Relaxed crystal structures

AgCNO (Cmcm), relaxed in r2SCAN+D4:
{"group": "Cmcm", "cell": {"a": 3.751, "b": 10.858, "c": 5.811}, "sites": [["Ag", "4a", 0, 0, 0], ["C", "4c", 0, 0.1463, 0.25], ["O", "4c", 0, 0.3679, 0.25], ["N", "4c", 0, 0.2546, 0.25]]}

ScAlCO (R-3m), relaxed in r2SCAN+D4:
{"group": "R-3m", "cell": {"a": 3.261, "c": 30.001}, "sites": [["Sc", "3a", 0, 0, 0], ["Sc", "3b", 0, 0, 0.5], ["Al", "6c", 0, 0, 0.2391], ["O", "6c", 0, 0, 0.3002], ["C", "6c", 0, 0, 0.1181]]}

LaAlCO (P4/nmm), relaxed in r2SCAN+D4:
{"group": "P4/nmm", "origin": 2, "cell": {"a": 3.797, "c": 8.322}, "sites": [["La", "2c", 0.25, 0.25, 0.1597], ["Al", "2b", 0.75, 0.25, 0.5], ["C", "2c", 0.25, 0.25, 0.6028], ["O", "2a", 0.75, 0.25, 0]]}

LaAlCO (P4/nmm), relaxed in r2SCAN+D4:
{"group": "P4/nmm", "origin": 2, "cell": {"a": 3.938, "c": 9.064}, "sites": [["La", "2c", 0.25, 0.25, 0.1396], ["Al", "2b", 0.75, 0.25, 0.5], ["C", "2c", 0.25, 0.25, 0.4177], ["O", "2a", 0.75, 0.25, 0]]}

YAlCO (P63mc), relaxed in r2SCAN+D4:
{"group": "P6_3mc", "cell": {"a": 3.432, "c": 10.422}, "sites": [["Y", "2b", "1/3", "2/3", 0.2878], ["Al", "2a", 0, 0, 0.0087], ["C", "2b", "1/3", "2/3", 0.9379], ["O", "2a", 0, 0, 0.1808]]}

ScAlCO (P63mc), relaxed in r2SCAN+D4:
{"group": "P6_3mc", "cell": {"a": 3.236, "c": 10.151}, "sites": [["Sc", "2b", "1/3", "2/3", 0.282], ["Al", "2a", 0, 0, -0.0012], ["C", "2b", "1/3", "2/3", 0.9201], ["O", "2a", 0, 0, 0.1754]]}

Ag2CO3 (P-62m), relaxed in r2SCAN+D4:
{"group": "P-62m", "cell": {"a": 9.149, "c": 3.141}, "sites": [["Ag", "3g", 0.3648, 0, 0.5], ["Ag", "3f", 0.6798, 0, 0], ["C", "1a", 0, 0, 0], ["C", "2d", "1/3", "2/3", 0.5], ["O", "3f", 0.141, 0, 0], ["O", "6k", 0.7294, 0.2352, 0.5]]}

Ag2CO3 (P21/m), relaxed in PBE+D3:
{"group": "P2_1/m", "cell": {"a": 4.961, "b": 9.68, "c": 3.18, "beta": 94.63}, "sites": [["Ag", "4f", 0.1996, 0.0705, 0.2408], ["C", "2e", 0.7157, 0.25, 0.8066], ["O", "4f", 0.5945, 0.1347, 0.7157], ["O", "2e", 0.9603, 0.25, 0.9915]]}

Ag2CO3 (P3), relaxed in PBE+D3:
{"group": "P3", "cell": {"a": 9.24, "c": 3.183}, "sites": [["Ag", "3d", 0.3248, -0.0041, 0.42], ["Ag", "3d", 0.6258, 1.0016, -0.0948], ["C", "1a", 0, 0, -0.102], ["C", "1b", "1/3", "2/3", 0.2198], ["C", "1c", "2/3", "1/3", 0.5585], ["O", "3d", 0.1623, 0.0732, -0.1019], ["O", "3d", 0.2417, 0.7358, 0.2208], ["O", "3d", 0.7343, 0.2404, 0.5571]]}

Ag2CO3 (P1), relaxed in PBE+D3:
{"group": "P1", "cell": {"a": 9.027, "b": 9.351, "c": 3.201, "alpha": 91.94, "beta": 90.85, "gamma": 119.65}, "sites": [["Ag", "1a", 0.325, 0.996, 0.42], ["Ag", "1a", 0.0011, 0.3319, 0.5712], ["Ag", "1a", 0.6383, 0.6451, 0.3187], ["Ag", "1a", 0.607, 0.002, 0.9344], ["Ag", "1a", 0.9899, 0.6504, 0.8692], ["Ag", "1a", 0.3213, 0.3364, 0.9793], ["C", "1a", -0.024, -0.0079, 0.8921], ["C", "1a", 0.317, 0.664, 0.2735], ["C", "1a", 0.6513, 0.3334, 0.5487], ["O", "1a", 0.1414, 0.0589, 0.8797], ["O", "1a", 0.9068, 0.0844, 0.9344], ["O", "1a", 0.8819, 0.8333, -0.1371], ["O", "1a", 0.2224, 0.7316, 0.3091], ["O", "1a", 0.2551, 0.5105, 0.3449], ["O", "1a", 0.4741, 0.7492, 0.1695], ["O", "1a", 0.7232, 0.2513, 0.6689], ["O", "1a", 0.7453, 0.4877, 0.4751], ["O", "1a", 0.4873, 0.2643, 0.5009]]}

Li2Ag4(CO3)3 (P1), relaxed in r2SCAN+D4:
{"group": "P1", "cell": {"a": 8.387, "b": 8.889, "c": 3.135, "alpha": 98.92, "beta": 88.57, "gamma": 117.04}, "sites": [["Ag", "1a", 0.325, 0.996, 0.42], ["Ag", "1a", 0.009, 0.3104, 0.4772], ["Ag", "1a", 0.6965, 0.6905, 0.3771], ["Ag", "1a", 0.6043, -0.0093, 0.9084], ["Li", "1a", 1.0268, 0.6613, 0.7687], ["Li", "1a", 0.3705, 0.3286, 0.0819], ["C", "1a", 1.0121, 0.998, 0.9029], ["C", "1a", 0.3135, 0.6408, 0.2306], ["C", "1a", 0.6703, 0.3491, 0.5781], ["O", "1a", 0.179, 0.1026, 1.0045], ["O", "1a", 0.9066, 0.0565, 0.8016], ["O", "1a", 0.9554, 0.8373, 0.8999], ["O", "1a", 0.1951, 0.6967, 0.2743], ["O", "1a", 0.2739, 0.4873, 0.2689], ["O", "1a", 0.4762, 0.7416, 0.1487], ["O", "1a", 0.7202, 0.2363, 0.644], ["O", "1a", 0.7897, 0.4964, 0.5207], ["O", "1a", 0.5023, 0.3101, 0.5658]]}

Ag2CO3 (C2/c), relaxed in PBE+D3:
{"group": "C2/c", "cell": {"a": 8.492, "b": 5.653, "c": 6.672, "beta": 101.67}, "sites": [["Ag", "8f", 0.1656, 0.5378, 0.945], ["C", "4e", 0, -0.0105, 0.25], ["O", "4e", 0, 0.2202, 0.25], ["O", "8f", 0.1242, 0.8754, 0.3455]]}

Ag2CO3 (P1), relaxed in r2SCAN+D4:
{"group": "P1", "cell": {"a": 8.965, "b": 9.269, "c": 3.153, "alpha": 92.96, "beta": 91.7, "gamma": 119.87}, "sites": [["Ag", "1a", 0.325, 0.996, 0.42], ["Ag", "1a", 0.0039, 0.3315, 0.5615], ["Ag", "1a", 0.6472, 0.6502, 0.3348], ["Ag", "1a", 0.6123, 0.0036, 0.952], ["Ag", "1a", 0.9963, 0.6559, 0.9038], ["Ag", "1a", 0.3344, 0.3454, 0.9504], ["C", "1a", 0.9811, 0.9953, 0.9161], ["C", "1a", 0.3231, 0.6639, 0.3224], ["C", "1a", 0.6578, 0.3339, 0.5238], ["O", "1a", 0.1461, 0.0616, 0.8978], ["O", "1a", 0.913, 0.0887, 0.9586], ["O", "1a", 0.8853, 0.8352, 0.8917], ["O", "1a", 0.227, 0.7286, 0.3852], ["O", "1a", 0.2644, 0.5092, 0.3778], ["O", "1a", 0.4772, 0.7522, 0.2069], ["O", "1a", 0.7257, 0.2479, 0.6423], ["O", "1a", 0.7551, 0.4875, 0.4511], ["O", "1a", 0.4931, 0.2676, 0.4755]]}
